Relaxed structures from a DFT study of SiH3OC(CH3)(CHC(CH3)(O)) adsorbed on Sc/Si-terminated ScSi(010) (axes c < a < b)

They can include metastable forms and reference structures, such as a clean host or a free molecule. Learned potentials proposed many of the starting structures, and made any amorphous part.

A slab (C5H10O2Sc32Si33), relaxed in rev-vdW-DF2 with the first 32 atoms held:
82
Lattice="10.8048 0 0 -0.896 10.7675 0 0 0 25" pbc="T T F"
Sc 0.619 0.673 6
Sc 6.022 0.673 6
Sc 3.096 3.365 6
Sc 8.499 3.365 6
Sc 0.171 6.057 6
Sc 5.574 6.057 6
Sc 2.648 8.749 6
Sc 8.051 8.749 6
Si 3.321 0.673 6.562
Si 8.723 0.673 6.562
Si 0.395 3.365 6.562
Si 5.798 3.365 6.562
Si 2.873 6.057 6.562
Si 8.275 6.057 6.562
Si -0.053 8.749 6.562
Si 5.35 8.749 6.562
Si 4.559 2.019 8.182
Si 9.961 2.019 8.182
Si 1.634 4.711 8.182
Si 7.036 4.711 8.182
Si 4.111 7.403 8.182
Si 9.514 7.403 8.182
Si 1.186 10.095 8.182
Si 6.588 10.095 8.182
Sc 1.858 2.019 8.744
Sc 7.26 2.019 8.744
Sc 4.335 4.711 8.744
Sc 9.738 4.711 8.744
Sc 1.41 7.403 8.744
Sc 6.812 7.403 8.744
Sc 3.887 10.095 8.744
Sc 9.289 10.095 8.744
Sc 4.562 1.991 10.935
Sc 7.036 4.68 10.932
Sc 4.091 7.394 10.941
Sc 9.526 7.407 10.921
Sc 1.22 10.113 10.935
Sc 6.591 10.095 10.925
Sc 9.952 2.058 10.957
Sc 1.607 4.733 10.959
Si 4.315 4.685 11.448
Si 6.801 7.367 11.444
Si 9.322 10.139 11.445
Si 1.854 2.041 11.499
Si 7.27 1.999 11.548
Si 3.908 10.079 11.513
Si 9.714 4.745 11.572
Si 1.405 7.411 11.558
Si 8.065 8.741 12.899
Si 5.552 5.994 12.989
Si 2.661 8.784 13.137
Si 6.013 0.64 13.172
Si 0.635 0.723 13.161
Si 3.094 3.392 13.155
Si 8.49 3.384 13.222
Si 0.146 6.083 13.21
Sc 3.314 0.691 13.589
Sc 0.405 3.377 13.621
Sc 5.78 3.36 13.577
Sc -0.099 8.813 13.638
Sc 8.728 0.544 13.696
Sc 2.976 6.12 13.82
Sc 5.447 8.643 13.767
Sc 8.119 6.27 13.878
H 7.232 10.08 15.176
Si 8.708 9.292 15.509
H 7.355 5.069 15.619
O 3.717 6.748 15.58
C 6.714 7.23 15.597
H -0.579 8.667 15.557
O 8.068 7.688 15.796
H 5.655 5.408 16.064
C 6.677 5.805 16.133
C 5.641 8.079 16.137
C 4.276 7.803 16.161
H 2.449 8.917 16.348
H 5.953 8.974 16.683
H 8.808 9.875 16.9
C 3.334 8.667 16.955
H 7.009 5.796 17.186
H 3.815 9.589 17.309
H 2.975 8.099 17.829

A slab (C5H10O2Sc32Si33), relaxed in rev-vdW-DF2 with the first 32 atoms held:
82
Lattice="10.8048 0 0 -0.896 10.7675 0 0 0 25" pbc="T T F"
Sc 0.619 0.673 6
Sc 6.022 0.673 6
Sc 3.096 3.365 6
Sc 8.499 3.365 6
Sc 0.171 6.057 6
Sc 5.574 6.057 6
Sc 2.648 8.749 6
Sc 8.051 8.749 6
Si 3.321 0.673 6.562
Si 8.723 0.673 6.562
Si 0.395 3.365 6.562
Si 5.798 3.365 6.562
Si 2.873 6.057 6.562
Si 8.275 6.057 6.562
Si -0.053 8.749 6.562
Si 5.35 8.749 6.562
Si 4.559 2.019 8.182
Si 9.961 2.019 8.182
Si 1.634 4.711 8.182
Si 7.036 4.711 8.182
Si 4.111 7.403 8.182
Si 9.514 7.403 8.182
Si 1.186 10.095 8.182
Si 6.588 10.095 8.182
Sc 1.858 2.019 8.744
Sc 7.26 2.019 8.744
Sc 4.335 4.711 8.744
Sc 9.738 4.711 8.744
Sc 1.41 7.403 8.744
Sc 6.812 7.403 8.744
Sc 3.887 10.095 8.744
Sc 9.289 10.095 8.744
Sc 9.953 2.008 10.931
Sc 7.006 4.707 10.949
Sc 4.117 7.398 10.926
Sc 9.509 7.385 10.93
Sc 1.216 10.091 10.908
Sc 4.559 2.029 10.967
Sc 1.619 4.707 10.955
Sc 6.614 10.105 10.952
Si 1.883 2.043 11.494
Si 7.253 2.009 11.537
Si 9.715 4.698 11.486
Si 1.404 7.383 11.513
Si 6.811 7.407 11.511
Si 3.922 10.12 11.471
Si 9.29 10.055 11.469
Si 4.298 4.714 11.552
Si 0.632 0.657 12.935
Si 2.707 8.766 12.984
Si 0.121 6.032 13.098
Si 8.084 8.739 13.15
Si 6.018 0.67 13.191
Si 3.072 3.369 13.202
Si 8.484 3.361 13.155
Si 5.535 6.064 13.191
Sc 5.781 3.364 13.618
Sc 8.256 6.06 13.59
Sc 5.37 8.75 13.586
Sc 0.344 3.261 13.685
Sc 0.074 8.814 13.714
Sc 8.904 0.691 13.764
Sc 3.132 0.515 13.882
Sc 2.753 6.183 13.878
H 9.098 10.726 15.34
H 0.926 2.792 15.529
Si 0.145 1.315 15.628
O 2.058 6.991 15.609
C 1.315 9.99 15.604
H 3.436 10.744 15.689
O 1.695 0.553 15.858
C 0.925 7.488 16.104
C 0.541 8.829 16.093
H 3.188 9.031 16.133
H -0.081 5.585 16.202
C 2.727 10.026 16.182
H -0.41 9.053 16.585
C 0.072 6.478 16.83
H 10.475 1.513 17.047
H 9.905 6.894 17.132
H 2.676 10.366 17.231
H 0.607 6.143 17.734

A slab (C5H10O2Sc32Si33), relaxed in rev-vdW-DF2 with the first 32 atoms held:
82
Lattice="10.8048 0 0 -0.896 10.7675 0 0 0 25" pbc="T T F"
Sc 0.619 0.673 6
Sc 6.022 0.673 6
Sc 3.096 3.365 6
Sc 8.499 3.365 6
Sc 0.171 6.057 6
Sc 5.574 6.057 6
Sc 2.648 8.749 6
Sc 8.051 8.749 6
Si 3.321 0.673 6.562
Si 8.723 0.673 6.562
Si 0.395 3.365 6.562
Si 5.798 3.365 6.562
Si 2.873 6.057 6.562
Si 8.275 6.057 6.562
Si -0.053 8.749 6.562
Si 5.35 8.749 6.562
Si 4.559 2.019 8.182
Si 9.961 2.019 8.182
Si 1.634 4.711 8.182
Si 7.036 4.711 8.182
Si 4.111 7.403 8.182
Si 9.514 7.403 8.182
Si 1.186 10.095 8.182
Si 6.588 10.095 8.182
Sc 1.858 2.019 8.744
Sc 7.26 2.019 8.744
Sc 4.335 4.711 8.744
Sc 9.738 4.711 8.744
Sc 1.41 7.403 8.744
Sc 6.812 7.403 8.744
Sc 3.887 10.095 8.744
Sc 9.289 10.095 8.744
Sc 4.592 2.024 10.915
Sc 9.949 2.023 10.936
Sc 1.632 4.731 10.926
Sc 7.075 4.7 10.95
Sc 4.096 7.434 10.943
Sc 1.18 10.069 10.927
Sc 6.545 10.099 10.944
Sc 9.527 7.366 10.963
Si 1.869 2.022 11.414
Si 4.366 4.742 11.439
Si 6.814 7.401 11.479
Si 3.859 10.116 11.54
Si 9.254 10.059 11.451
Si 7.265 2.03 11.574
Si 9.767 4.683 11.58
Si 1.405 7.402 11.579
Si 0.611 0.676 12.916
Si 3.125 3.379 12.897
Si 5.583 6.067 13.104
Si 5.992 0.688 13.184
Si 8.533 3.356 13.226
Si 0.193 6.015 13.241
Si 8.02 8.711 13.158
Si 2.643 8.757 13.2
Sc 8.761 0.626 13.636
Sc 8.259 6.059 13.613
Sc 5.347 8.745 13.588
Sc 3.222 0.77 13.715
Sc 2.902 5.981 13.668
Sc -0.09 8.864 13.702
Sc 5.666 3.408 13.817
Sc 0.657 3.142 13.939
H 0.374 9.968 15.302
Si 10.714 0.145 15.532
H 9.253 0.903 15.521
C 2.076 2.005 15.619
O 4.644 3.569 15.578
H 4.09 6.201 15.644
H 3.177 0.031 15.796
O 0.669 1.709 15.796
C 3.481 4.116 15.915
C 2.28 3.414 15.97
C 3.038 1.031 16.285
H 4.025 1.504 16.395
H 1.427 3.937 16.423
C 3.535 5.551 16.373
H 2.54 5.971 16.585
H 9.611 10.389 16.933
H 2.666 0.761 17.289
H 4.153 5.646 17.282

A slab (C5H10O2Sc32Si33), relaxed in rev-vdW-DF2 with the first 32 atoms held:
82
Lattice="10.8048 0 0 -0.896 10.7675 0 0 0 25" pbc="T T F"
Sc 0.619 0.673 6
Sc 6.022 0.673 6
Sc 3.096 3.365 6
Sc 8.499 3.365 6
Sc 0.171 6.057 6
Sc 5.574 6.057 6
Sc 2.648 8.749 6
Sc 8.051 8.749 6
Si 3.321 0.673 6.562
Si 8.723 0.673 6.562
Si 0.395 3.365 6.562
Si 5.798 3.365 6.562
Si 2.873 6.057 6.562
Si 8.275 6.057 6.562
Si -0.053 8.749 6.562
Si 5.35 8.749 6.562
Si 4.559 2.019 8.182
Si 9.961 2.019 8.182
Si 1.634 4.711 8.182
Si 7.036 4.711 8.182
Si 4.111 7.403 8.182
Si 9.514 7.403 8.182
Si 1.186 10.095 8.182
Si 6.588 10.095 8.182
Sc 1.858 2.019 8.744
Sc 7.26 2.019 8.744
Sc 4.335 4.711 8.744
Sc 9.738 4.711 8.744
Sc 1.41 7.403 8.744
Sc 6.812 7.403 8.744
Sc 3.887 10.095 8.744
Sc 9.289 10.095 8.744
Sc 1.615 4.698 10.939
Sc 7.035 4.702 10.925
Sc 4.123 7.393 10.892
Sc 1.185 10.092 10.937
Sc 4.556 2.004 10.962
Sc 9.945 2.023 10.952
Sc 9.524 7.417 10.96
Sc 6.595 10.099 10.963
Si 1.851 2.015 11.51
Si 7.236 2.015 11.543
Si 4.309 4.676 11.47
Si 9.725 4.729 11.52
Si 1.391 7.368 11.477
Si 6.838 7.432 11.473
Si 3.922 10.111 11.495
Si 9.287 10.087 11.543
Si 5.574 6.052 12.908
Si 2.667 8.731 12.933
Si 3.091 3.356 13.146
Si 0.616 0.673 13.164
Si 6.021 0.654 13.2
Si 8.486 3.373 13.162
Si 0.16 6.063 13.175
Si 8.041 8.744 13.198
Sc 8.716 0.678 13.617
Sc 0.386 3.372 13.588
Sc 3.292 0.577 13.691
Sc 2.952 6.115 13.662
Sc 8.206 6.06 13.672
Sc 5.776 3.498 13.835
Sc 0.148 8.787 13.785
Sc 5.161 8.499 13.931
H 1.211 8.121 15.398
H 4.003 0.082 15.487
O 5.852 4.619 15.54
C 4.098 7.166 15.609
Si 2.252 9.419 15.623
H 2.107 6.132 15.725
O 3.802 8.58 15.806
H 8.378 5.221 15.856
C 6.266 5.8 15.981
C 5.504 6.96 16.026
C 3.11 6.191 16.223
H 3.554 5.183 16.25
C 7.684 5.81 16.509
H 5.984 7.82 16.512
H 8.079 6.823 16.671
H 1.862 9.629 17.067
H 2.861 6.486 17.257
H 7.743 5.256 17.461

A slab (C5H10O2Sc32Si33), relaxed in rev-vdW-DF2 with the first 32 atoms held:
82
Lattice="10.8048 0 0 -0.896 10.7675 0 0 0 25" pbc="T T F"
Sc 0.619 0.673 6
Sc 6.022 0.673 6
Sc 3.096 3.365 6
Sc 8.499 3.365 6
Sc 0.171 6.057 6
Sc 5.574 6.057 6
Sc 2.648 8.749 6
Sc 8.051 8.749 6
Si 3.321 0.673 6.562
Si 8.723 0.673 6.562
Si 0.395 3.365 6.562
Si 5.798 3.365 6.562
Si 2.873 6.057 6.562
Si 8.275 6.057 6.562
Si -0.053 8.749 6.562
Si 5.35 8.749 6.562
Si 4.559 2.019 8.182
Si 9.961 2.019 8.182
Si 1.634 4.711 8.182
Si 7.036 4.711 8.182
Si 4.111 7.403 8.182
Si 9.514 7.403 8.182
Si 1.186 10.095 8.182
Si 6.588 10.095 8.182
Sc 1.858 2.019 8.744
Sc 7.26 2.019 8.744
Sc 4.335 4.711 8.744
Sc 9.738 4.711 8.744
Sc 1.41 7.403 8.744
Sc 6.812 7.403 8.744
Sc 3.887 10.095 8.744
Sc 9.289 10.095 8.744
Sc 9.969 2.021 10.939
Sc 1.611 4.744 10.931
Sc 7.027 4.686 10.94
Sc 9.519 7.379 10.911
Sc 6.59 10.073 10.94
Sc 4.572 2.013 10.97
Sc 4.094 7.409 10.955
Sc 1.201 10.11 10.95
Si 6.794 7.367 11.45
Si 1.853 2.036 11.468
Si 7.308 2.036 11.473
Si 4.324 4.726 11.489
Si 9.725 4.704 11.522
Si 3.864 10.058 11.514
Si 9.317 10.093 11.492
Si 1.398 7.439 11.556
Si 6.07 0.66 12.981
Si 8.079 8.666 12.951
Si 0.642 0.716 13.105
Si 3.036 3.421 13.087
Si 8.486 3.321 13.199
Si 0.153 6.085 13.188
Si 5.562 6.058 13.15
Si 2.636 8.765 13.212
Sc 5.722 3.313 13.631
Sc 0.38 3.382 13.587
Sc 8.261 6.034 13.583
Sc 2.863 6.066 13.603
Sc 8.718 0.483 13.722
Sc 3.384 0.777 13.697
Sc 5.517 8.835 13.824
Sc -0.165 8.832 13.853
H 4.589 2.086 14.839
Si 5.566 0.672 15.347
H 6.378 7.475 15.612
O 9.871 9.397 15.643
C 6.828 9.646 15.588
H 4.136 0.189 15.71
O 5.42 9.939 15.831
H 8.072 7.929 16.01
C 7.021 8.235 16.117
C 9.206 10.448 16.114
C 7.82 10.616 16.078
H 1.012 0.978 16.226
H 6.126 1.605 16.383
H 8.337 0.741 16.587
C 0.151 0.682 16.849
H 10.39 1.577 17.143
H 6.743 8.199 17.186
H 0.557 0.207 17.758
